Relaxed structures: Pca21 ZrO2(100) on Fm-3m KF(100)

1 cell of ZrO2(100) on 2 of KF(100), with [001] along [001]; the film is strained by +4.2% and +3.8% in the plane and −2.5% along its normal. The learned potential PET-MAD placed the film on the substrate, for up to three pairs of terminations. DFT then relaxed up to 6 Å on each side of the interface, with the rest of the substrate held and the rest of the film rigid, and the same atoms of each slab alone.

The interface (14 F, 14 K, 28 O and 14 Zr atoms), relaxed in r2SCAN+rVV10:
70
Lattice="3.7311 3.7311 0 -3.7311 3.7311 0 0 0 50.4" pbc="T T F"
K 0 0 7.444
K 0 3.731 7.444
F -1.866 5.595 7.466
F 1.865 5.595 7.466
F 0.004 0.005 10.077
K -1.856 1.873 10.09
F 0.004 3.736 10.077
K -1.856 5.604 10.09
K 0 0 12.734
F -1.866 1.866 12.734
F 1.866 1.866 12.734
K 0 3.731 12.734
F 0 0 15.372
K -1.866 1.866 15.372
K 1.866 1.866 15.372
F 0 3.731 15.372
K 0 0 18.01
F -1.866 1.866 18.01
F 1.866 1.866 18.01
K 0 3.731 18.01
K -1.854 1.855 20.604
F 0.007 3.727 20.673
K -1.861 5.589 20.682
F 0.011 7.447 20.674
F -1.801 1.841 23.056
K -3.697 3.714 23.42
K 0.03 3.703 23.418
F 1.85 1.85 23.928
O 0.161 5.567 25.411
O -0.102 1.838 25.636
Zr -1.738 5.576 26.137
Zr 1.861 5.553 26.506
O 1.756 3.58 27.114
O -1.978 3.823 27.147
O -0.287 5.578 28.005
O -0.862 1.804 28.368
Zr -0.796 3.823 28.963
Zr 2.901 3.609 29.093
O 1.003 3.181 29.748
O -2.558 3.627 30.075
O -0.725 5.466 30.489
O -0.956 1.209 30.899
Zr 1.11 1.794 31.447
Zr 0.997 5.638 31.754
O 0.413 3.572 32.301
O -2.827 3.823 32.796
O -0.963 5.689 32.973
O -1.452 1.706 33.469
Zr -0.867 3.771 34.016
Zr 2.976 3.66 34.324
O 0.91 3.075 34.871
O -2.565 3.575 35.365
O -0.698 5.439 35.542
O -0.956 1.209 36.037
Zr 1.11 1.794 36.585
Zr 0.997 5.638 36.893
O 0.413 3.572 37.44
O -2.808 3.795 37.833
O -0.941 5.697 38.255
O -1.344 1.797 38.578
Zr -0.917 3.683 39.237
Zr 2.974 3.714 39.364
O 0.98 3.77 40.027
O -2.707 4.18 40.295
O -0.915 2.62 41.217
O -0.795 6.356 41.204
Zr 0.995 2.838 41.953
Zr -2.708 2.934 42.091
O 1.009 4.629 42.779
O -2.718 4.712 42.951

The strained slab of Pca21 ZrO2(100) alone (28 O and 14 Zr atoms), relaxed in r2SCAN+rVV10:
42
Lattice="3.7311 3.7311 0 -3.7311 3.7311 0 0 0 30.72" pbc="T T F"
O 0.19 5.525 6.58
O 0.111 1.791 6.764
Zr -1.587 5.536 7.436
Zr -1.686 1.779 7.571
O 1.835 3.601 8.31
O -1.9 3.716 8.328
O -0.349 5.533 9.231
O -0.758 1.765 9.499
Zr -0.813 3.754 10.169
Zr 2.89 3.595 10.285
O 1.003 3.172 10.948
O -2.569 3.579 11.27
O -0.737 5.437 11.694
O -0.961 1.201 12.089
Zr 1.105 1.786 12.637
Zr 0.992 5.629 12.944
O 0.408 3.564 13.491
O -2.832 3.814 13.986
O -0.968 5.681 14.162
O -1.457 1.698 14.658
Zr -0.872 3.762 15.205
Zr 2.971 3.652 15.514
O 0.905 3.067 16.06
O -2.57 3.566 16.555
O -0.703 5.431 16.732
O -0.961 1.201 17.227
Zr 1.105 1.786 17.775
Zr 0.992 5.629 18.082
O 0.408 3.564 18.629
O -2.813 3.786 19.023
O -0.946 5.689 19.445
O -1.349 1.788 19.767
Zr -0.922 3.675 20.427
Zr 2.969 3.706 20.553
O 0.975 3.761 21.216
O -2.712 4.171 21.485
O -0.919 2.611 22.406
O -0.8 6.347 22.394
Zr 0.99 2.829 23.143
Zr -2.713 2.926 23.28
O 1.004 4.62 23.968
O -2.723 4.703 24.14
